Relaxed crystal structures

Li2MoO3 (P-1), relaxed in r2SCAN+U:
{"group": "P-1", "cell": {"a": 5.132, "b": 5.15, "c": 5.19, "alpha": 70.86, "beta": 79.7, "gamma": 60.31}, "sites": [["Li", "1a", 0, 0, 0], ["Li", "1g", 0, 0.5, 0.5], ["Li", "2i", 0.3118, 0.3468, 0.0097], ["Mo", "2i", 0.3276, 0.825, 0.4982], ["O", "2i", 0.0082, 0.7578, 0.7464], ["O", "2i", 0.338, 0.5915, 0.2566], ["O", "2i", 0.3461, 0.078, 0.7219]]}

Li2AlMoO4 (P2/c), relaxed in HSE06:
{"group": "P2/c", "cell": {"a": 10.149, "b": 2.803, "c": 4.801, "beta": 99.5}, "sites": [["Li", "4g", 0.2361, 0.252, 0.4968], ["Al", "2e", 0, 0.7504, 0.25], ["Mo", "2f", 0.5, 0.3006, 0.25], ["O", "4g", 0.1015, 0.2508, 0.1184], ["O", "4g", 0.3655, 0.2157, 0.8736]]}

Li2AlMoO4 (P2/c), relaxed in r2SCAN+U:
{"group": "P2/c", "cell": {"a": 5.081, "b": 6.051, "c": 5.01, "beta": 108.37}, "sites": [["Mo", "2e", 0, 0.1167, 0.25], ["Al", "2e", 0, 0.613, 0.25], ["Li", "2f", 0.5, 0.3731, 0.25], ["Li", "2f", 0.5, 0.8241, 0.25], ["O", "4g", 0.2339, 0.1577, 0.9688], ["O", "4g", 0.2144, 0.611, -0.0057]]}

Li2AlMoO4 (P4122), relaxed in r2SCAN+U:
{"group": "P4_122", "cell": {"a": 5.999, "c": 8.163}, "sites": [["Mo", "4a", 0, 0.2479, 0], ["Al", "4b", 0.5, 0.2616, 0], ["Li", "4a", 0, 0.7247, 0], ["Li", "4b", 0.5, 0.7474, 0], ["O", "8d", 0.9712, 0.2776, 0.2585], ["O", "8d", 0.5189, 0.2677, 0.2359]]}
